Relaxed surfaces of Y3NiSn2 (Pnma)

Miller indices refer to the conventional cell with roughly a = 12.0 Å, b = 4.4 Å, c = 11.7 Å. A slab's termination, or an adsorbate's site, needn't be the most stable one. Unless it was free, the lattice is the bulk crystal's, which may come from another functional.

A (101) slab with Sn2Y2 beyond the crystal's formula (Ni16Sn34Y50, net moment 11.7 μB), relaxed in r2SCAN:
100
Lattice="8.7262 0 0 0 16.7443 0 0 0 35.3419" pbc="T T F"
Sn 1.091 1.636 7.918
Y 1.091 15.483 8.938
Y 1.091 4.41 9.554
Y 5.454 4.678 9.689
Y 3.15 1.369 10.126
Y 7.758 1.37 10.126
Sn 3.245 6.45 10.863
Sn 7.663 6.45 10.86
Y 1.09 8.641 10.993
Y 5.455 8.605 11.006
Sn 3.271 15.034 10.952
Sn 7.637 15.035 10.951
Ni 3.276 3.881 11.325
Ni 7.631 3.881 11.325
Sn 5.454 2.477 11.8
Sn 3.283 10.618 11.869
Sn 7.625 10.618 11.875
Y 1.09 12.856 11.903
Y 5.455 12.882 11.876
Sn 1.091 2.56 12.05
Y 5.453 16.258 12.945
Y 1.089 5.422 12.985
Y 5.455 5.371 13.003
Y 1.091 16.285 12.975
Ni 1.092 10.075 13.348
Ni 5.453 10.069 13.354
Ni 3.276 14.394 13.486
Ni 7.632 14.39 13.485
Y 3.272 8.283 14.045
Y 3.324 2.439 14.149
Y 7.584 2.44 14.149
Y 7.635 8.286 14.051
Y 3.274 11.647 14.817
Y 7.634 11.646 14.826
Sn 1.089 13.863 14.891
Sn 5.455 13.865 14.887
Sn 3.277 5.348 15.222
Sn 7.631 5.349 15.224
Ni 1.09 3.899 15.676
Ni 5.454 3.899 15.741
Sn 1.094 9.607 15.981
Sn 5.451 9.606 15.985
Sn 1.092 1.275 16.137
Y 3.272 15.756 16.085
Y 7.636 15.762 16.081
Sn 5.453 1.285 16.192
Y 1.093 6.425 17.129
Y 5.452 6.44 17.144
Y 3.24 3.247 17.527
Y 7.668 3.247 17.527
Y 1.123 12.685 17.815
Y 5.421 12.685 17.815
Y 3.27 9.508 18.213
Y 7.638 9.493 18.198
Sn 7.636 14.648 19.15
Sn 3.271 14.657 19.205
Y 1.091 0.176 19.257
Y 5.453 0.17 19.261
Sn 3.269 6.325 19.361
Sn 7.639 6.326 19.357
Ni 7.635 12.033 19.601
Ni 3.273 12.033 19.666
Sn 1.086 10.584 20.12
Sn 5.459 10.583 20.118
Sn 3.274 2.069 20.451
Sn 7.634 2.067 20.455
Y 1.089 4.285 20.525
Y 5.455 4.286 20.516
Y 1.039 13.493 21.193
Y 5.505 13.492 21.193
Y 1.091 7.649 21.297
Y 5.454 7.646 21.291
Ni 1.087 1.538 21.856
Ni 5.458 1.542 21.857
Ni 3.271 5.857 21.994
Ni 7.636 5.864 21.988
Y 7.634 10.562 22.339
Y 3.274 10.51 22.357
Y 3.272 16.391 22.367
Y 7.636 16.418 22.397
Sn 3.272 13.372 23.292
Y 3.273 3.076 23.439
Y 7.634 3.05 23.466
Sn 1.08 5.314 23.473
Sn 5.464 5.314 23.467
Sn 7.635 13.455 23.542
Ni 1.087 12.051 24.017
Ni 5.458 12.051 24.017
Y 3.273 7.291 24.349
Y 7.634 7.327 24.335
Sn 1.092 0.898 24.39
Sn 5.452 0.898 24.391
Sn 1.118 9.482 24.479
Sn 5.427 9.483 24.482
Y 1.213 14.563 25.216
Y 5.331 14.563 25.216
Y 7.636 11.254 25.653
Y 3.272 11.522 25.788
Y 3.272 0.449 26.404
Sn 3.272 14.296 27.424

A (101) slab with Ni2Sn2Y2 beyond the crystal's formula (Ni16Sn30Y44, net moment 8.2 μB), relaxed in r2SCAN:
90
Lattice="8.7262 0 0 0 16.7443 0 0 0 31.6035" pbc="T T F"
Y 1.019 4.807 7.939
Y 3.335 1.354 8.396
Sn 3.268 6.506 9.08
Sn 7.612 6.598 9.149
Y 1.102 8.711 9.162
Y 5.422 8.732 9.16
Sn 3.28 15.229 9.313
Ni 3.188 3.866 9.575
Ni 7.757 4.072 9.682
Sn 0.938 2.396 9.779
Sn 5.631 2.565 9.753
Sn 7.635 10.756 10.019
Sn 3.264 10.737 10.072
Y 1.109 12.968 10.19
Y 5.435 12.964 10.191
Y 5.423 5.354 10.961
Y 5.604 16.295 11.137
Y 1.091 5.32 11.169
Y 0.971 16.268 11.17
Ni 1.077 10.173 11.518
Ni 5.457 10.165 11.513
Ni 7.64 14.386 11.642
Ni 3.272 14.437 11.762
Y 3.312 2.404 12.063
Y 7.618 2.479 12.165
Y 3.287 8.306 12.17
Y 7.612 8.325 12.15
Y 7.637 11.669 13.025
Y 3.271 11.67 13.06
Sn 5.445 13.883 13.142
Sn 1.104 13.873 13.151
Sn 3.307 5.319 13.31
Sn 7.593 5.376 13.331
Ni 1.084 3.909 13.804
Ni 5.457 3.884 13.804
Sn 1.092 9.572 14.119
Sn 5.452 9.603 14.136
Sn 1.104 1.292 14.168
Sn 5.452 1.272 14.202
Y 7.639 15.773 14.235
Y 3.274 15.763 14.275
Y 1.096 6.419 15.222
Y 5.444 6.433 15.249
Y 3.282 3.203 15.55
Y 7.627 3.24 15.575
Y 5.462 12.692 16.028
Y 1.081 12.729 16.053
Y 3.267 9.513 16.382
Y 7.646 9.499 16.355
Y 1.089 0.169 17.329
Y 5.45 0.159 17.368
Sn 3.259 14.64 17.436
Sn 7.638 14.66 17.402
Sn 7.638 6.329 17.467
Sn 3.271 6.36 17.485
Ni 3.279 12.023 17.799
Ni 7.632 12.048 17.799
Sn 1.057 10.613 18.293
Sn 5.496 10.556 18.273
Sn 7.644 2.049 18.462
Sn 3.259 2.059 18.453
Y 1.092 4.262 18.544
Y 5.452 4.264 18.578
Y 1.076 7.626 19.433
Y 5.472 13.453 19.439
Y 5.477 7.607 19.454
Y 1.051 13.528 19.541
Ni 1.091 1.495 19.842
Ni 5.449 1.546 19.961
Ni 3.286 5.76 20.085
Ni 7.633 5.767 20.09
Y 3.273 10.612 20.434
Y 3.392 16.408 20.433
Y 7.485 16.382 20.467
Y 7.666 10.578 20.643
Y 3.254 2.965 21.413
Y 7.654 2.968 21.412
Sn 1.099 5.195 21.532
Sn 5.455 5.176 21.585
Sn 3.425 13.537 21.825
Ni 5.332 11.86 21.922
Sn 7.458 13.368 21.851
Ni 1.175 12.066 22.028
Sn 1.083 0.703 22.291
Y 3.261 7.221 22.441
Y 7.667 7.2 22.443
Sn 5.477 9.334 22.455
Sn 1.095 9.426 22.524
Y 1.028 14.578 23.207
Y 3.344 11.125 23.664

A (101) slab with NiY beyond the crystal's formula (Ni8Sn14Y22, net moment 4.6 μB), relaxed in r2SCAN:
44
Lattice="4.3631 0 0 0 16.7443 0 0 0 31.6035" pbc="T T F"
Y 1.091 4.649 7.866
Sn 3.272 6.503 9.042
Y 1.091 8.663 9.157
Ni 3.272 3.904 9.467
Sn 1.091 2.392 9.803
Sn 3.272 10.674 10.012
Y 1.091 12.874 10.283
Y 1.091 5.3 11.108
Y 1.091 16.251 11.194
Ni 1.091 10.121 11.505
Ni 3.272 14.439 11.612
Y 3.272 2.396 12.109
Y 3.272 8.294 12.166
Y 3.272 11.661 13.022
Sn 1.091 13.872 13.16
Sn 3.272 5.329 13.32
Ni 1.091 3.885 13.773
Sn 1.091 9.586 14.126
Sn 1.091 1.279 14.21
Y 3.272 15.772 14.228
Y 1.091 6.414 15.241
Y 3.272 3.213 15.562
Y 1.091 12.719 16.041
Y 3.272 9.518 16.363
Y 1.091 0.16 17.376
Sn 3.272 14.653 17.393
Sn 3.272 6.346 17.478
Ni 3.272 12.047 17.83
Sn 1.091 10.603 18.284
Sn 3.272 2.06 18.444
Y 1.091 4.272 18.582
Y 1.091 7.638 19.437
Y 1.091 13.536 19.494
Ni 1.091 1.494 19.992
Ni 3.272 5.811 20.099
Y 3.272 16.425 20.41
Y 3.272 10.632 20.495
Y 3.272 3.058 21.321
Sn 1.091 5.258 21.591
Sn 3.272 13.54 21.801
Ni 1.091 12.029 22.137
Y 3.272 7.269 22.447
Sn 1.091 9.429 22.561
Y 3.272 11.283 23.738

A (101) slab with NiSn4Y beyond the crystal's formula (Ni16Sn34Y46, net moment 6.6 μB), relaxed in r2SCAN:
96
Lattice="4.3631 0 0 0 33.4885 0 0 0 31.6035" pbc="T T F"
Y 1.091 21.35 7.733
Y 1.091 4.434 7.838
Y 3.272 18.148 8.096
Sn 3.272 1.284 8.395
Sn 3.272 6.323 8.989
Sn 3.272 23.236 9.011
Y 1.091 8.532 9.137
Sn 3.272 15.18 9.125
Y 1.091 25.414 9.147
Sn 3.272 31.839 9.114
Ni 3.272 3.722 9.371
Ni 3.272 20.62 9.362
Sn 3.272 10.587 9.949
Sn 1.091 19.218 9.936
Y 1.091 12.893 9.97
Sn 3.272 27.442 10.009
Sn 1.091 2.433 10.143
Y 1.091 29.708 10.053
Y 1.091 16.305 11.088
Y 1.091 22.104 11.092
Y 1.091 5.354 11.166
Y 1.091 33.033 11.182
Ni 1.091 10.041 11.441
Ni 1.091 26.867 11.493
Ni 3.272 14.384 11.569
Ni 3.272 31.228 11.672
Y 3.272 8.263 12.161
Y 3.272 19.205 12.194
Y 3.272 25.062 12.169
Y 3.272 2.397 12.355
Y 3.272 11.629 12.901
Sn 1.091 13.843 12.975
Y 3.272 28.423 12.976
Sn 1.091 30.628 13.087
Sn 3.272 22.105 13.325
Sn 3.272 5.332 13.375
Ni 1.091 20.646 13.791
Ni 1.091 3.903 13.877
Sn 1.091 9.599 14.087
Y 3.272 15.744 14.143
Sn 1.091 26.358 14.122
Sn 1.091 18.025 14.21
Y 3.272 32.519 14.301
Sn 1.091 1.292 14.392
Y 1.091 6.437 15.285
Y 1.091 23.177 15.253
Y 3.272 19.983 15.606
Y 3.272 3.257 15.715
Y 1.091 12.675 15.888
Y 1.091 29.437 15.997
Y 3.272 9.495 16.318
Y 3.272 26.243 16.351
Sn 3.272 14.64 17.212
Y 1.091 16.902 17.303
Sn 3.272 31.395 17.394
Y 1.091 0.188 17.461
Sn 3.272 6.334 17.516
Sn 3.272 23.063 17.482
Ni 3.272 12.029 17.726
Ni 3.272 28.774 17.812
Sn 1.091 10.6 18.229
Sn 1.091 27.316 18.278
Sn 3.272 18.792 18.516
Sn 3.272 2.089 18.629
Y 1.091 20.998 18.628
Y 1.091 4.304 18.702
Y 1.091 13.535 19.249
Y 1.091 7.669 19.442
Y 1.091 24.358 19.435
Y 1.091 30.216 19.409
Ni 1.091 18.193 19.932
Ni 1.091 1.548 20.034
Ni 3.272 22.554 20.11
Ni 3.272 5.891 20.163
Y 3.272 10.578 20.437
Y 3.272 16.388 20.422
Y 3.272 27.317 20.511
Y 3.272 33.116 20.515
Sn 3.272 13.499 21.461
Y 3.272 3.039 21.634
Y 3.272 19.713 21.55
Sn 1.091 21.979 21.595
Sn 1.091 5.345 21.654
Sn 3.272 30.202 21.668
Ni 1.091 12.21 22.232
Ni 1.091 28.801 22.242
Sn 1.091 0.752 22.478
Y 3.272 7.4 22.467
Sn 1.091 17.582 22.49
Y 3.272 24.007 22.457
Sn 1.091 9.61 22.614
Sn 1.091 26.185 22.592
Sn 1.091 14.648 23.208
Y 1.091 31.273 23.508
Y 3.272 11.498 23.765
Y 3.272 28.071 23.87

A (101) slab with Y4 beyond the crystal's formula (Ni16Sn32Y52, net moment 12.6 μB), relaxed in r2SCAN:
100
Lattice="4.3631 0 0 0 33.4885 0 0 0 33.2261" pbc="T T F"
Y 1.091 31.855 7.846
Y 3.272 29.011 8.223
Y 1.091 21.351 8.503
Y 1.091 4.572 8.601
Y 3.272 18.148 8.893
Y 3.272 1.238 8.96
Sn 3.272 23.244 9.765
Sn 3.272 6.428 9.853
Y 1.091 25.433 9.858
Y 1.091 8.612 9.973
Sn 3.272 15.207 9.976
Sn 3.272 31.721 10.028
Ni 3.272 20.628 10.128
Ni 3.272 3.798 10.164
Sn 1.091 19.236 10.725
Sn 1.091 2.417 10.796
Sn 3.272 10.649 10.805
Y 1.091 12.937 10.811
Sn 3.272 27.355 10.877
Y 1.091 29.606 11.014
Y 1.091 5.322 11.942
Y 1.091 16.326 11.923
Y 1.091 22.136 11.852
Y 1.091 32.999 11.991
Ni 1.091 10.103 12.286
Ni 1.091 26.806 12.328
Ni 3.272 14.394 12.421
Ni 3.272 31.179 12.593
Y 3.272 8.279 12.976
Y 3.272 19.212 12.974
Y 3.272 25.042 12.988
Y 3.272 2.432 13.066
Y 3.272 11.638 13.769
Sn 1.091 13.85 13.825
Y 3.272 28.4 13.866
Sn 1.091 30.629 13.978
Sn 3.272 22.105 14.093
Sn 3.272 5.343 14.165
Ni 1.091 20.648 14.563
Ni 1.091 3.903 14.66
Sn 1.091 9.591 14.916
Y 3.272 15.751 14.989
Sn 1.091 18.022 14.986
Sn 1.091 26.337 14.957
Sn 1.091 1.296 15.107
Y 3.272 32.526 15.144
Y 1.091 23.177 16.033
Y 1.091 6.435 16.08
Y 3.272 19.985 16.364
Y 3.272 3.255 16.473
Y 1.091 12.677 16.753
Y 1.091 29.435 16.862
Y 3.272 9.497 17.146
Y 3.272 26.244 17.193
Sn 3.272 14.636 18.119
Y 1.091 16.895 18.082
Y 1.091 0.181 18.237
Sn 3.272 31.399 18.24
Sn 3.272 6.342 18.31
Sn 3.272 23.084 18.269
Ni 3.272 12.029 18.566
Ni 3.272 28.773 18.663
Sn 1.091 10.589 19.061
Sn 1.091 27.315 19.133
Sn 3.272 18.792 19.248
Sn 3.272 2.082 19.401
Y 1.091 21.021 19.361
Y 1.091 4.294 19.457
Y 1.091 13.5 20.16
Y 1.091 24.379 20.238
Y 1.091 7.653 20.25
Y 1.091 30.209 20.252
Ni 1.091 18.241 20.633
Ni 1.091 1.538 20.805
Ni 3.272 5.83 20.94
Ni 3.272 22.614 20.899
Y 3.272 16.421 21.236
Y 3.272 10.61 21.284
Y 3.272 33.095 21.303
Y 3.272 27.284 21.374
Y 3.272 19.815 22.212
Sn 1.091 22.065 22.349
Y 3.272 2.995 22.415
Sn 1.091 5.283 22.421
Sn 3.272 13.515 22.43
Sn 3.272 30.185 22.501
Ni 1.091 12.134 23.062
Ni 1.091 28.793 23.098
Sn 1.091 17.7 23.198
Sn 1.091 0.725 23.25
Y 3.272 7.321 23.253
Sn 1.091 9.504 23.373
Y 3.272 23.988 23.368
Sn 1.091 26.176 23.461
Y 1.091 14.694 24.266
Y 1.091 31.273 24.333
Y 3.272 11.36 24.626
Y 3.272 28.069 24.723
Y 1.091 20.41 25.003
Y 3.272 17.565 25.38

A (101) slab with Ni2Y4 beyond the crystal's formula (Ni16Sn28Y46, net moment 6.3 μB), relaxed in r2SCAN:
90
Lattice="8.7262 0 0 0 16.7443 0 0 0 31.6035" pbc="T T F"
Y 0.932 4.587 7.797
Y 5.612 4.587 7.797
Y 7.634 1.38 8.392
Sn 3.272 6.414 8.831
Sn 7.635 6.472 9.129
Y 1.111 8.612 9.154
Y 5.433 8.612 9.153
Ni 7.635 3.782 9.517
Ni 3.271 3.932 9.479
Sn 1.296 2.335 9.806
Sn 5.246 2.334 9.805
Sn 7.636 10.636 9.983
Sn 3.272 10.659 9.996
Y 1.084 12.854 10.254
Y 5.46 12.854 10.258
Y 1.141 5.281 11.083
Y 5.403 5.281 11.084
Y 1.134 16.245 11.223
Y 5.41 16.246 11.226
Ni 1.092 10.095 11.489
Ni 5.453 10.094 11.487
Ni 3.273 14.399 11.629
Ni 7.635 14.467 11.555
Y 7.636 2.393 12.1
Y 3.27 2.422 12.248
Y 3.269 8.302 12.175
Y 7.638 8.276 12.154
Y 3.275 11.673 12.978
Y 7.633 11.661 12.971
Sn 1.067 13.879 13.143
Sn 5.477 13.878 13.149
Sn 3.271 5.348 13.337
Sn 7.636 5.307 13.287
Ni 1.092 3.889 13.809
Ni 5.452 3.889 13.808
Sn 1.089 9.617 14.125
Sn 5.456 9.61 14.118
Sn 1.081 1.284 14.244
Sn 5.463 1.279 14.228
Y 3.272 15.766 14.234
Y 7.635 15.774 14.248
Y 1.077 6.435 15.243
Y 5.467 6.435 15.237
Y 7.627 3.228 15.575
Y 3.28 3.252 15.608
Y 1.083 12.68 15.995
Y 5.462 12.704 16.029
Y 3.286 9.497 16.361
Y 7.622 9.497 16.366
Y 1.091 0.166 17.37
Y 5.454 0.158 17.356
Sn 3.282 14.648 17.36
Sn 7.626 14.653 17.376
Sn 3.275 6.315 17.478
Sn 7.633 6.322 17.486
Ni 3.271 12.043 17.794
Ni 7.638 12.044 17.795
Sn 1.092 10.584 18.267
Sn 5.453 10.626 18.317
Sn 3.296 2.053 18.461
Sn 7.613 2.054 18.455
Y 1.089 4.259 18.626
Y 5.457 4.272 18.632
Y 1.094 7.631 19.428
Y 5.451 7.657 19.449
Y 1.093 13.51 19.356
Y 5.453 13.54 19.503
Ni 1.091 1.533 19.974
Ni 5.455 1.465 20.048
Ni 3.271 5.837 20.115
Ni 7.637 5.839 20.117
Y 3.229 16.431 20.381
Y 7.679 16.431 20.377
Y 3.222 10.651 20.52
Y 7.686 10.651 20.519
Y 3.279 3.079 21.349
Y 7.629 3.078 21.345
Sn 1.091 5.273 21.608
Sn 5.454 5.296 21.62
Sn 3.067 13.598 21.798
Sn 7.843 13.598 21.798
Ni 1.092 12 22.125
Ni 5.454 12.15 22.086
Y 3.252 7.321 22.45
Y 7.656 7.32 22.45
Sn 5.454 9.46 22.475
Sn 1.091 9.518 22.773
Y 5.455 14.552 23.211
Y 3.431 11.345 23.807
Y 7.477 11.346 23.806
